Relaxed structures from a DFT study of an adlayer of dmbd on Ru(10-15)

They can include metastable forms and reference structures, such as a clean host or a free molecule. Learned potentials proposed many of the starting structures, and made any amorphous part.

A slab (C12H20Ru100), relaxed in rev-vdW-DF2 with the first 50 atoms held:
132
Lattice="14.2115 0 0 -6.4626 11.9131 0 0 0 25" pbc="T T F"
Ru 7.378 0.919 6
Ru 6.086 3.301 6
Ru 4.793 5.684 6
Ru 3.501 8.067 6
Ru 2.208 10.449 6
Ru 0.273 0.148 6.134
Ru -1.02 2.53 6.134
Ru -2.312 4.913 6.134
Ru -3.605 7.296 6.134
Ru -4.897 9.678 6.134
Ru 4.793 1.058 6.803
Ru 3.501 3.441 6.803
Ru 2.208 5.824 6.803
Ru 0.916 8.206 6.803
Ru -0.377 10.589 6.803
Ru 11.899 0.287 6.937
Ru 10.607 2.67 6.937
Ru 9.314 5.053 6.937
Ru 8.022 7.435 6.937
Ru 6.729 9.818 6.937
Ru 2.208 1.198 7.607
Ru 0.916 3.581 7.607
Ru -0.377 5.963 7.607
Ru -1.669 8.346 7.607
Ru -2.962 10.729 7.607
Ru 9.314 0.427 7.741
Ru 8.022 2.81 7.741
Ru 6.729 5.192 7.741
Ru 5.437 7.575 7.741
Ru 4.144 9.957 7.741
Ru -0.377 1.338 8.411
Ru -1.669 3.72 8.411
Ru -2.962 6.103 8.411
Ru -4.254 8.485 8.411
Ru -5.547 10.868 8.411
Ru 6.729 0.567 8.544
Ru 5.437 2.949 8.544
Ru 4.144 5.332 8.544
Ru 2.852 7.714 8.544
Ru 1.559 10.097 8.544
Ru 11.25 1.477 9.214
Ru 9.957 3.86 9.214
Ru 8.665 6.242 9.214
Ru 7.372 8.625 9.214
Ru 6.08 11.008 9.214
Ru 4.144 0.706 9.348
Ru 2.852 3.089 9.348
Ru 1.559 5.471 9.348
Ru 0.267 7.854 9.348
Ru -1.026 10.237 9.348
Ru 8.673 1.622 10.021
Ru 7.383 4.005 10.015
Ru 6.089 6.382 10.008
Ru 4.798 8.766 10.017
Ru 3.502 11.152 10.024
Ru 1.562 0.848 10.116
Ru 0.276 3.231 10.122
Ru -1.015 5.616 10.118
Ru -2.311 7.993 10.113
Ru -3.61 10.376 10.111
Ru 6.074 1.755 10.793
Ru 4.785 4.139 10.794
Ru 3.493 6.525 10.791
Ru 2.208 8.903 10.765
Ru 0.91 11.28 10.777
Ru 13.177 0.975 10.945
Ru 11.875 3.368 10.94
Ru 10.588 5.751 10.943
Ru 8.013 10.516 10.932
Ru 9.3 8.126 10.951
Ru -0.398 9.03 11.622
Ru -1.705 11.42 11.612
Ru 10.579 1.111 11.747
Ru 3.477 1.884 11.653
Ru 2.178 4.267 11.662
Ru 8.002 5.885 11.732
Ru 0.892 6.666 11.656
Ru 6.708 8.272 11.714
Ru 5.414 10.65 11.724
Ru 9.287 3.497 11.751
Ru 0.87 2.014 12.344
Ru -0.424 4.4 12.341
Ru -1.708 6.787 12.336
Ru -2.964 9.183 12.319
Ru -4.283 11.551 12.326
Ru 7.99 1.255 12.459
Ru 6.676 3.615 12.474
Ru 5.387 6 12.469
Ru 4.095 8.381 12.472
Ru 2.813 10.764 12.463
Ru 12.559 2.211 13.087
Ru 11.287 4.595 13.089
Ru 10.021 6.987 13.123
Ru 8.734 9.339 13.147
Ru 7.437 11.744 13.142
Ru 4.192 3.813 13.229
Ru 2.916 6.188 13.229
Ru 5.462 1.455 13.265
Ru 1.579 8.554 13.295
Ru 0.267 10.944 13.286
H 5.888 8.757 14.815
C 6.048 0.072 15.139
H 6.838 7.289 15.079
C 9.271 8.346 15.082
C 8.026 9.093 15.142
H -1.542 9.523 15.12
C 8.061 10.555 15.246
H 5.886 10.837 15.153
C 6.855 11.343 15.167
H 2.952 11.362 15.245
H 9.166 7.261 15.29
C 0.643 9.713 15.339
C 0.776 11.166 15.337
H 8.539 0.978 15.415
H 6.189 1.141 15.411
H -0.688 8.004 15.404
C 6.737 8.342 15.379
C 1.799 8.843 15.417
H -3.984 10.873 15.448
H -4.03 8.771 15.509
H -1.39 11.598 15.452
H 1.489 0.405 15.701
H 13.315 0.372 15.728
C -0.697 9.072 15.662
H 2.769 9.278 15.672
C 2.076 11.832 15.72
H 1.629 7.871 15.897
C -4.936 11.232 15.861
H 6.485 8.378 16.456
H -0.89 9.168 16.747
H 2.219 11.786 16.815
H -4.931 11.04 16.95

A slab (C12H20Ru100), relaxed in rev-vdW-DF2 with the first 50 atoms held:
132
Lattice="14.2115 0 0 -6.4626 11.9131 0 0 0 25" pbc="T T F"
Ru 7.378 0.919 6
Ru 6.086 3.301 6
Ru 4.793 5.684 6
Ru 3.501 8.067 6
Ru 2.208 10.449 6
Ru 0.273 0.148 6.134
Ru -1.02 2.53 6.134
Ru -2.312 4.913 6.134
Ru -3.605 7.296 6.134
Ru -4.897 9.678 6.134
Ru 4.793 1.058 6.803
Ru 3.501 3.441 6.803
Ru 2.208 5.824 6.803
Ru 0.916 8.206 6.803
Ru -0.377 10.589 6.803
Ru 11.899 0.287 6.937
Ru 10.607 2.67 6.937
Ru 9.314 5.053 6.937
Ru 8.022 7.435 6.937
Ru 6.729 9.818 6.937
Ru 2.208 1.198 7.607
Ru 0.916 3.581 7.607
Ru -0.377 5.963 7.607
Ru -1.669 8.346 7.607
Ru -2.962 10.729 7.607
Ru 9.314 0.427 7.741
Ru 8.022 2.81 7.741
Ru 6.729 5.192 7.741
Ru 5.437 7.575 7.741
Ru 4.144 9.957 7.741
Ru -0.377 1.338 8.411
Ru -1.669 3.72 8.411
Ru -2.962 6.103 8.411
Ru -4.254 8.485 8.411
Ru -5.547 10.868 8.411
Ru 6.729 0.567 8.544
Ru 5.437 2.949 8.544
Ru 4.144 5.332 8.544
Ru 2.852 7.714 8.544
Ru 1.559 10.097 8.544
Ru 11.25 1.477 9.214
Ru 9.957 3.86 9.214
Ru 8.665 6.242 9.214
Ru 7.372 8.625 9.214
Ru 6.08 11.008 9.214
Ru 4.144 0.706 9.348
Ru 2.852 3.089 9.348
Ru 1.559 5.471 9.348
Ru 0.267 7.854 9.348
Ru -1.026 10.237 9.348
Ru 8.673 1.622 10.021
Ru 7.382 4.005 10.015
Ru 6.089 6.382 10.008
Ru 4.798 8.766 10.018
Ru 3.502 11.152 10.024
Ru 1.562 0.848 10.116
Ru 0.276 3.231 10.122
Ru -1.015 5.616 10.118
Ru -2.311 7.993 10.113
Ru -3.61 10.376 10.111
Ru 6.074 1.755 10.793
Ru 4.785 4.139 10.794
Ru 3.493 6.526 10.791
Ru 2.207 8.903 10.765
Ru 0.911 11.28 10.777
Ru 13.177 0.975 10.945
Ru 11.875 3.368 10.94
Ru 10.588 5.75 10.943
Ru 8.013 10.516 10.932
Ru 9.3 8.125 10.951
Ru -0.398 9.03 11.621
Ru -1.705 11.42 11.612
Ru 10.579 1.11 11.747
Ru 3.477 1.885 11.652
Ru 2.178 4.268 11.662
Ru 8.002 5.885 11.732
Ru 0.892 6.667 11.656
Ru 6.708 8.272 11.714
Ru 5.414 10.65 11.725
Ru 9.287 3.497 11.751
Ru 0.871 2.014 12.344
Ru -0.425 4.4 12.341
Ru -1.708 6.788 12.336
Ru -2.964 9.183 12.319
Ru -4.283 11.551 12.326
Ru 7.99 1.255 12.459
Ru 6.676 3.615 12.474
Ru 5.387 6 12.469
Ru 4.094 8.381 12.473
Ru 2.812 10.763 12.464
Ru 12.559 2.211 13.087
Ru 11.287 4.595 13.089
Ru 10.022 6.987 13.123
Ru 8.734 9.339 13.146
Ru 7.438 11.745 13.143
Ru 4.192 3.813 13.229
Ru 2.916 6.188 13.229
Ru 5.462 1.456 13.265
Ru 1.577 8.553 13.296
Ru 0.267 10.944 13.285
H 5.895 8.766 14.832
C 6.049 0.079 15.138
H 6.843 7.294 15.081
C 9.28 8.346 15.08
C 8.036 9.095 15.143
H -1.561 9.541 15.106
C 8.073 10.557 15.245
H 5.898 10.837 15.162
C 6.867 11.345 15.171
H 9.173 7.261 15.291
C 0.624 9.711 15.337
C 0.77 11.163 15.338
H 2.948 11.335 15.258
H 8.55 0.961 15.421
H 6.199 1.147 15.412
H -0.724 8.014 15.393
C 6.747 8.346 15.387
C 1.773 8.83 15.421
H -3.971 10.877 15.431
H -4.019 8.769 15.503
H -1.391 11.612 15.451
H 1.501 0.407 15.697
H 13.327 0.374 15.732
C -0.723 9.082 15.651
H 2.742 9.257 15.688
C 2.075 11.816 15.727
H 1.59 7.859 15.896
C -4.921 11.233 15.853
H 6.504 8.377 16.466
H -0.92 9.179 16.736
H 2.209 11.771 16.824
H -4.907 11.037 16.941

A slab (C18H30Ru100), relaxed in rev-vdW-DF2 with the first 50 atoms held:
148
Lattice="14.2115 0 0 -6.4626 11.9131 0 0 0 25" pbc="T T F"
Ru 7.378 0.919 6
Ru 6.086 3.301 6
Ru 4.793 5.684 6
Ru 3.501 8.067 6
Ru 2.208 10.449 6
Ru 0.273 0.148 6.134
Ru -1.02 2.53 6.134
Ru -2.312 4.913 6.134
Ru -3.605 7.296 6.134
Ru -4.897 9.678 6.134
Ru 4.793 1.058 6.803
Ru 3.501 3.441 6.803
Ru 2.208 5.824 6.803
Ru 0.916 8.206 6.803
Ru -0.377 10.589 6.803
Ru 11.899 0.287 6.937
Ru 10.607 2.67 6.937
Ru 9.314 5.053 6.937
Ru 8.022 7.435 6.937
Ru 6.729 9.818 6.937
Ru 2.208 1.198 7.607
Ru 0.916 3.581 7.607
Ru -0.377 5.963 7.607
Ru -1.669 8.346 7.607
Ru -2.962 10.729 7.607
Ru 9.314 0.427 7.741
Ru 8.022 2.81 7.741
Ru 6.729 5.192 7.741
Ru 5.437 7.575 7.741
Ru 4.144 9.957 7.741
Ru -0.377 1.338 8.411
Ru -1.669 3.72 8.411
Ru -2.962 6.103 8.411
Ru -4.254 8.485 8.411
Ru -5.547 10.868 8.411
Ru 6.729 0.567 8.544
Ru 5.437 2.949 8.544
Ru 4.144 5.332 8.544
Ru 2.852 7.714 8.544
Ru 1.559 10.097 8.544
Ru 11.25 1.477 9.214
Ru 9.957 3.86 9.214
Ru 8.665 6.242 9.214
Ru 7.372 8.625 9.214
Ru 6.08 11.008 9.214
Ru 4.144 0.706 9.348
Ru 2.852 3.089 9.348
Ru 1.559 5.471 9.348
Ru 0.267 7.854 9.348
Ru -1.026 10.237 9.348
Ru 8.67 1.627 10.01
Ru 7.381 4.002 10.012
Ru 6.087 6.386 10.018
Ru 4.792 8.766 10.021
Ru 3.501 11.155 10.017
Ru 1.565 0.844 10.128
Ru 0.271 3.227 10.117
Ru -1.013 5.615 10.116
Ru -2.309 8.002 10.113
Ru -3.603 10.38 10.127
Ru 6.077 1.759 10.793
Ru 4.78 4.138 10.793
Ru 3.492 6.53 10.776
Ru 2.205 8.912 10.763
Ru 0.914 11.289 10.789
Ru 13.171 0.984 10.934
Ru 11.881 3.358 10.949
Ru 10.595 5.742 10.949
Ru 9.303 8.13 10.95
Ru 8.002 10.506 10.963
Ru 2.177 4.256 11.617
Ru 0.903 6.658 11.615
Ru 10.576 1.104 11.723
Ru 3.468 1.89 11.658
Ru 9.295 3.502 11.726
Ru 7.995 5.886 11.717
Ru 6.703 8.267 11.722
Ru -0.376 9.029 11.65
Ru 5.409 10.647 11.716
Ru -1.699 11.416 11.656
Ru 0.892 2.026 12.322
Ru -0.404 4.431 12.316
Ru -1.661 6.811 12.312
Ru -2.989 9.171 12.33
Ru -4.282 11.534 12.346
Ru 7.965 1.246 12.473
Ru 6.663 3.625 12.474
Ru 5.396 6.012 12.461
Ru 4.087 8.401 12.468
Ru 2.79 10.782 12.476
Ru 12.573 2.242 13.143
Ru 11.333 4.633 13.107
Ru 10.053 6.946 13.149
Ru 5.48 1.433 13.23
Ru 8.733 9.335 13.156
Ru 0.31 10.985 13.228
Ru 7.39 11.76 13.155
Ru 4.196 3.793 13.268
Ru 2.857 6.169 13.293
Ru 1.564 8.573 13.299
H 7.331 6.004 14.779
H 7.155 8.072 14.948
H 4.55 11.176 14.98
H 10.097 1.205 15.07
H 8.418 4.66 15.118
H 0.569 5.438 15.066
C 10.716 5.958 15.065
C 9.409 6.579 15.134
C 8.046 8.691 15.085
C 0.049 0.261 15.238
C 12.838 0.424 15.222
C 12.209 1.745 15.247
C -1.204 2.93 15.179
C 3.253 5.013 15.151
C 9.318 8.032 15.229
H -0.124 2.889 15.345
H 10.695 4.876 15.296
H -0.225 6.996 15.315
C 1.932 7.15 15.331
H 4.594 8.143 15.344
H 5.983 10.204 15.334
H 0.689 1.135 15.375
H 2.378 4.405 15.403
C 8.202 5.706 15.381
C 3.214 6.453 15.371
C 1.851 8.593 15.431
H -1.647 3.867 15.52
H 4.207 4.534 15.46
H -2.621 6.463 15.48
H 10.39 2.868 15.583
C 0.646 6.391 15.608
H 5.349 6.56 15.621
H -2.783 8.551 15.568
C 5.49 11.157 15.553
C 10.762 1.84 15.676
H 2.746 9.153 15.713
H 7.878 9.549 15.738
H -6.008 11.282 15.714
C 4.458 7.167 15.836
H -3.914 9.892 15.766
C -3.788 8.812 15.923
H 0.937 8.988 15.89
H 7.921 5.754 16.45
H 5.23 11.174 16.63
H 10.657 1.532 16.733
H 0.577 6.181 16.692
H 4.414 7.341 16.928
H -3.831 8.612 17.011

A slab (C18H30Ru100), relaxed in rev-vdW-DF2 with the first 50 atoms held:
148
Lattice="14.2115 0 0 -6.4626 11.9131 0 0 0 25" pbc="T T F"
Ru 7.378 0.919 6
Ru 6.086 3.301 6
Ru 4.793 5.684 6
Ru 3.501 8.067 6
Ru 2.208 10.449 6
Ru 0.273 0.148 6.134
Ru -1.02 2.53 6.134
Ru -2.312 4.913 6.134
Ru -3.605 7.296 6.134
Ru -4.897 9.678 6.134
Ru 4.793 1.058 6.803
Ru 3.501 3.441 6.803
Ru 2.208 5.824 6.803
Ru 0.916 8.206 6.803
Ru -0.377 10.589 6.803
Ru 11.899 0.287 6.937
Ru 10.607 2.67 6.937
Ru 9.314 5.053 6.937
Ru 8.022 7.435 6.937
Ru 6.729 9.818 6.937
Ru 2.208 1.198 7.607
Ru 0.916 3.581 7.607
Ru -0.377 5.963 7.607
Ru -1.669 8.346 7.607
Ru -2.962 10.729 7.607
Ru 9.314 0.427 7.741
Ru 8.022 2.81 7.741
Ru 6.729 5.192 7.741
Ru 5.437 7.575 7.741
Ru 4.144 9.957 7.741
Ru -0.377 1.338 8.411
Ru -1.669 3.72 8.411
Ru -2.962 6.103 8.411
Ru -4.254 8.485 8.411
Ru -5.547 10.868 8.411
Ru 6.729 0.567 8.544
Ru 5.437 2.949 8.544
Ru 4.144 5.332 8.544
Ru 2.852 7.714 8.544
Ru 1.559 10.097 8.544
Ru 11.25 1.477 9.214
Ru 9.957 3.86 9.214
Ru 8.665 6.242 9.214
Ru 7.372 8.625 9.214
Ru 6.08 11.008 9.214
Ru 4.144 0.706 9.348
Ru 2.852 3.089 9.348
Ru 1.559 5.471 9.348
Ru 0.267 7.854 9.348
Ru -1.026 10.237 9.348
Ru 8.671 1.623 10.011
Ru 7.381 4.005 10.011
Ru 6.092 6.38 10.017
Ru 4.792 8.769 10.024
Ru 3.501 11.148 10.019
Ru 1.575 0.852 10.122
Ru 0.278 3.234 10.124
Ru -1.023 5.608 10.122
Ru -2.316 7.992 10.124
Ru -3.601 10.374 10.11
Ru 6.083 1.756 10.793
Ru 4.793 4.146 10.792
Ru 3.498 6.519 10.767
Ru 2.202 8.897 10.776
Ru 0.908 11.284 10.794
Ru 11.887 3.357 10.934
Ru 9.291 8.133 10.934
Ru 7.999 10.521 10.944
Ru 13.169 0.982 10.951
Ru 10.587 5.741 10.962
Ru 0.887 6.647 11.625
Ru -0.421 9.036 11.616
Ru 10.57 1.111 11.722
Ru 3.482 1.886 11.654
Ru 9.304 3.496 11.714
Ru 2.187 4.286 11.653
Ru 8.01 5.887 11.723
Ru 6.697 8.26 11.707
Ru 5.409 10.643 11.726
Ru -1.682 11.415 11.654
Ru 0.91 2.002 12.328
Ru -0.4 4.417 12.322
Ru -1.71 6.801 12.334
Ru -2.996 9.158 12.329
Ru -4.256 11.563 12.313
Ru 7.97 1.225 12.477
Ru 6.682 3.619 12.472
Ru 5.39 5.993 12.474
Ru 4.097 8.38 12.466
Ru 2.817 10.781 12.461
Ru 12.619 2.181 13.141
Ru 7.481 11.742 13.112
Ru 5.491 1.435 13.232
Ru 4.207 3.801 13.229
Ru 11.31 4.554 13.166
Ru 10.029 7.005 13.152
Ru 8.687 9.363 13.153
Ru 2.871 6.17 13.294
Ru 1.556 8.557 13.286
Ru 0.295 10.979 13.267
H 6.452 8.127 14.798
H 9.249 2.393 14.938
H 7.138 6.507 14.954
C 7.829 10.408 15.024
H 10.467 0.624 15.064
H -0.227 7.02 15.124
C 0.836 9.537 15.146
C 12.01 2.142 15.243
C -0.776 2.23 15.173
C 11.192 3.352 15.214
C 8.627 8.06 15.159
H -0.256 3.177 15.331
H 9.16 4.119 15.29
C -2.429 4.651 15.274
C 9.671 7.071 15.26
C 1.953 7.287 15.337
C 7.214 7.539 15.33
C 2.043 8.743 15.347
H 4.21 9.006 15.277
C 8.915 9.473 15.267
H 6.809 10.084 15.252
H -1.357 4.735 15.449
H 0.696 5.538 15.403
C 3.134 6.451 15.414
H -0.137 9.121 15.425
H -3.118 9.436 15.431
H 0.942 10.604 15.441
H -6.15 11.42 15.396
H -0.195 1.373 15.515
C 9.718 3.202 15.518
H 3.281 10.497 15.49
H -3.845 11.046 15.533
H 12.048 0.005 15.57
H 9.332 6.092 15.611
C 11.356 0.851 15.672
C 0.637 6.605 15.663
H 4.094 6.915 15.655
H -3.587 7.383 15.704
H 11.209 5.437 15.755
C 3.318 9.434 15.762
C -3.987 9.991 15.814
H 2.997 5.478 15.901
H 6.964 7.536 16.408
H 9.58 2.972 16.592
H 11.041 0.914 16.731
H 0.443 6.686 16.749
H 3.456 9.357 16.858
H -3.984 9.921 16.918

A slab (C18H30Ru100), relaxed in rev-vdW-DF2 with the first 50 atoms held:
148
Lattice="14.2115 0 0 -6.4626 11.9131 0 0 0 25" pbc="T T F"
Ru 7.378 0.919 6
Ru 6.086 3.301 6
Ru 4.793 5.684 6
Ru 3.501 8.067 6
Ru 2.208 10.449 6
Ru 0.273 0.148 6.134
Ru -1.02 2.53 6.134
Ru -2.312 4.913 6.134
Ru -3.605 7.296 6.134
Ru -4.897 9.678 6.134
Ru 4.793 1.058 6.803
Ru 3.501 3.441 6.803
Ru 2.208 5.824 6.803
Ru 0.916 8.206 6.803
Ru -0.377 10.589 6.803
Ru 11.899 0.287 6.937
Ru 10.607 2.67 6.937
Ru 9.314 5.053 6.937
Ru 8.022 7.435 6.937
Ru 6.729 9.818 6.937
Ru 2.208 1.198 7.607
Ru 0.916 3.581 7.607
Ru -0.377 5.963 7.607
Ru -1.669 8.346 7.607
Ru -2.962 10.729 7.607
Ru 9.314 0.427 7.741
Ru 8.022 2.81 7.741
Ru 6.729 5.192 7.741
Ru 5.437 7.575 7.741
Ru 4.144 9.957 7.741
Ru -0.377 1.338 8.411
Ru -1.669 3.72 8.411
Ru -2.962 6.103 8.411
Ru -4.254 8.485 8.411
Ru -5.547 10.868 8.411
Ru 6.729 0.567 8.544
Ru 5.437 2.949 8.544
Ru 4.144 5.332 8.544
Ru 2.852 7.714 8.544
Ru 1.559 10.097 8.544
Ru 11.25 1.477 9.214
Ru 9.957 3.86 9.214
Ru 8.665 6.242 9.214
Ru 7.372 8.625 9.214
Ru 6.08 11.008 9.214
Ru 4.144 0.706 9.348
Ru 2.852 3.089 9.348
Ru 1.559 5.471 9.348
Ru 0.267 7.854 9.348
Ru -1.026 10.237 9.348
Ru 8.671 1.62 10.018
Ru 7.377 4.005 10.023
Ru 6.087 6.39 10.02
Ru 4.792 8.773 10.01
Ru 3.503 11.151 10.015
Ru 1.569 0.847 10.115
Ru 0.275 3.233 10.118
Ru -1.02 5.611 10.126
Ru -2.314 7.988 10.126
Ru -3.607 10.375 10.11
Ru 6.076 1.764 10.775
Ru 4.791 4.146 10.766
Ru 3.496 6.522 10.788
Ru 2.2 8.906 10.793
Ru 0.906 11.286 10.791
Ru 11.888 3.366 10.946
Ru 9.295 8.143 10.937
Ru 13.176 0.976 10.954
Ru 10.59 5.741 10.953
Ru 7.998 10.517 10.959
Ru 3.485 1.888 11.616
Ru 2.207 4.262 11.646
Ru -1.698 11.405 11.615
Ru 10.582 1.121 11.724
Ru 9.285 3.503 11.724
Ru 8.009 5.884 11.72
Ru 0.883 6.646 11.662
Ru 6.712 8.261 11.714
Ru -0.411 9.031 11.655
Ru 5.413 10.654 11.722
Ru 0.923 2.016 12.319
Ru -0.395 4.405 12.331
Ru -3 9.17 12.327
Ru -4.255 11.562 12.316
Ru -1.716 6.769 12.35
Ru 7.985 1.244 12.461
Ru 6.676 3.635 12.468
Ru 5.376 6.013 12.475
Ru 4.083 8.394 12.471
Ru 2.785 10.774 12.477
Ru 7.484 11.753 13.133
Ru 12.669 2.19 13.153
Ru 11.269 4.53 13.163
Ru 2.896 6.217 13.226
Ru 10.032 6.992 13.152
Ru 1.601 8.58 13.229
Ru 8.681 9.357 13.164
Ru 5.444 1.403 13.291
Ru 4.152 3.806 13.297
Ru 0.316 10.936 13.263
H 9.653 3.102 14.795
H 6.927 7.012 14.805
H 10.191 1.084 14.947
C 10.382 3.883 15.023
H 5.918 8.449 15.018
C 5.839 0.241 15.144
H 3.154 0.708 15.076
C 8.031 8.876 15.142
C 7.798 10.303 15.076
C -0.707 1.74 15.167
C 12.117 2.085 15.217
C 11.74 3.503 15.244
C 9.644 6.963 15.247
H 6.743 10.566 15.235
C 4.549 2.394 15.335
H 7.225 3.356 15.344
C 9.389 8.383 15.254
C 5.822 1.681 15.366
H 2.39 2.272 15.367
H 0.062 2.485 15.373
C 4.484 3.839 15.425
H 8.791 6.294 15.407
C 6.846 7.963 15.354
H -3.746 10.294 15.428
H -1.504 11.557 15.399
H 0.326 11.662 15.448
H 11.502 0.022 15.454
H 13.786 0.738 15.493
H -2.728 8.847 15.53
C 11.091 1.033 15.579
C 3.257 1.651 15.632
H 7.961 1.759 15.576
H -0.513 4.421 15.617
H 9.977 4.717 15.59
H -5.706 10.956 15.595
H 5.389 4.392 15.686
C 7.082 2.373 15.82
H -1.879 5.52 15.797
H 10.549 6.653 15.778
C -3.711 9.262 15.799
H 3.582 4.247 15.896
C -1.555 4.483 15.956
H 6.749 7.735 16.432
H 10.78 1.161 16.633
H 3.209 1.427 16.715
H 7.061 2.525 16.916
H -3.783 9.289 16.903
H -1.572 4.276 17.043

A slab (C18H30Ru100), relaxed in rev-vdW-DF2 with the first 50 atoms held:
148
Lattice="14.2115 0 0 -6.4626 11.9131 0 0 0 25" pbc="T T F"
Ru 7.378 0.919 6
Ru 6.086 3.301 6
Ru 4.793 5.684 6
Ru 3.501 8.067 6
Ru 2.208 10.449 6
Ru 0.273 0.148 6.134
Ru -1.02 2.53 6.134
Ru -2.312 4.913 6.134
Ru -3.605 7.296 6.134
Ru -4.897 9.678 6.134
Ru 4.793 1.058 6.803
Ru 3.501 3.441 6.803
Ru 2.208 5.824 6.803
Ru 0.916 8.206 6.803
Ru -0.377 10.589 6.803
Ru 11.899 0.287 6.937
Ru 10.607 2.67 6.937
Ru 9.314 5.053 6.937
Ru 8.022 7.435 6.937
Ru 6.729 9.818 6.937
Ru 2.208 1.198 7.607
Ru 0.916 3.581 7.607
Ru -0.377 5.963 7.607
Ru -1.669 8.346 7.607
Ru -2.962 10.729 7.607
Ru 9.314 0.427 7.741
Ru 8.022 2.81 7.741
Ru 6.729 5.192 7.741
Ru 5.437 7.575 7.741
Ru 4.144 9.957 7.741
Ru -0.377 1.338 8.411
Ru -1.669 3.72 8.411
Ru -2.962 6.103 8.411
Ru -4.254 8.485 8.411
Ru -5.547 10.868 8.411
Ru 6.729 0.567 8.544
Ru 5.437 2.949 8.544
Ru 4.144 5.332 8.544
Ru 2.852 7.714 8.544
Ru 1.559 10.097 8.544
Ru 11.25 1.477 9.214
Ru 9.957 3.86 9.214
Ru 8.665 6.242 9.214
Ru 7.372 8.625 9.214
Ru 6.08 11.008 9.214
Ru 4.144 0.706 9.348
Ru 2.852 3.089 9.348
Ru 1.559 5.471 9.348
Ru 0.267 7.854 9.348
Ru -1.026 10.237 9.348
Ru 8.67 1.627 10.01
Ru 7.381 4.002 10.012
Ru 6.087 6.386 10.018
Ru 4.792 8.766 10.021
Ru 3.501 11.155 10.017
Ru 1.565 0.844 10.128
Ru 0.271 3.227 10.117
Ru -1.013 5.615 10.116
Ru -2.309 8.002 10.113
Ru -3.603 10.38 10.127
Ru 6.077 1.759 10.793
Ru 4.78 4.138 10.793
Ru 3.492 6.53 10.776
Ru 2.205 8.912 10.763
Ru 0.914 11.289 10.789
Ru 13.171 0.984 10.934
Ru 11.881 3.358 10.949
Ru 10.595 5.742 10.949
Ru 9.303 8.13 10.95
Ru 8.002 10.506 10.963
Ru 2.177 4.256 11.618
Ru 0.903 6.658 11.615
Ru 10.576 1.104 11.723
Ru 3.468 1.89 11.658
Ru 9.294 3.502 11.727
Ru 7.995 5.886 11.717
Ru 6.703 8.267 11.722
Ru -0.376 9.029 11.65
Ru 5.409 10.647 11.716
Ru -1.699 11.416 11.656
Ru 0.892 2.026 12.322
Ru -0.404 4.431 12.316
Ru -1.661 6.811 12.312
Ru -2.989 9.171 12.33
Ru -4.282 11.534 12.346
Ru 7.965 1.246 12.473
Ru 6.663 3.625 12.474
Ru 5.396 6.012 12.461
Ru 4.087 8.401 12.468
Ru 2.79 10.782 12.477
Ru 12.573 2.242 13.144
Ru 11.332 4.633 13.107
Ru 10.053 6.946 13.149
Ru 5.48 1.433 13.23
Ru 8.733 9.335 13.156
Ru 0.31 10.985 13.228
Ru 7.39 11.76 13.156
Ru 4.196 3.793 13.268
Ru 2.857 6.17 13.293
Ru 1.564 8.572 13.299
H 7.332 5.999 14.781
H 7.154 8.07 14.945
H 4.546 11.182 14.975
H 10.097 1.214 15.079
H 8.422 4.658 15.121
H 0.573 5.432 15.065
C 10.717 5.96 15.065
C 9.409 6.579 15.135
C 8.044 8.69 15.083
C 0.046 0.259 15.239
C 12.835 0.427 15.222
C 12.211 1.75 15.249
C -1.199 2.932 15.179
C 3.257 5.014 15.152
C 9.317 8.032 15.23
H -0.12 2.889 15.343
H 10.699 4.878 15.296
H -0.225 6.988 15.314
C 1.931 7.148 15.331
H 4.59 8.149 15.342
H 5.976 10.208 15.336
H 0.688 1.132 15.378
H 2.384 4.405 15.406
C 8.204 5.704 15.383
C 3.215 6.454 15.371
C 1.847 8.591 15.432
H -1.64 3.871 15.519
H 4.214 4.538 15.46
H -2.62 6.466 15.48
H 10.395 2.877 15.588
C 0.647 6.385 15.607
H 5.35 6.569 15.615
H -2.786 8.548 15.578
C 5.483 11.162 15.552
C 10.765 1.849 15.681
H 2.74 9.153 15.715
H 7.874 9.547 15.736
H -6.014 11.279 15.716
C 4.458 7.173 15.834
H -3.915 9.894 15.761
C -3.793 8.814 15.926
H 0.931 8.984 15.89
H 7.924 5.753 16.452
H 5.219 11.181 16.627
H 10.662 1.544 16.739
H 0.578 6.175 16.692
H 4.416 7.345 16.926
H -3.843 8.621 17.014
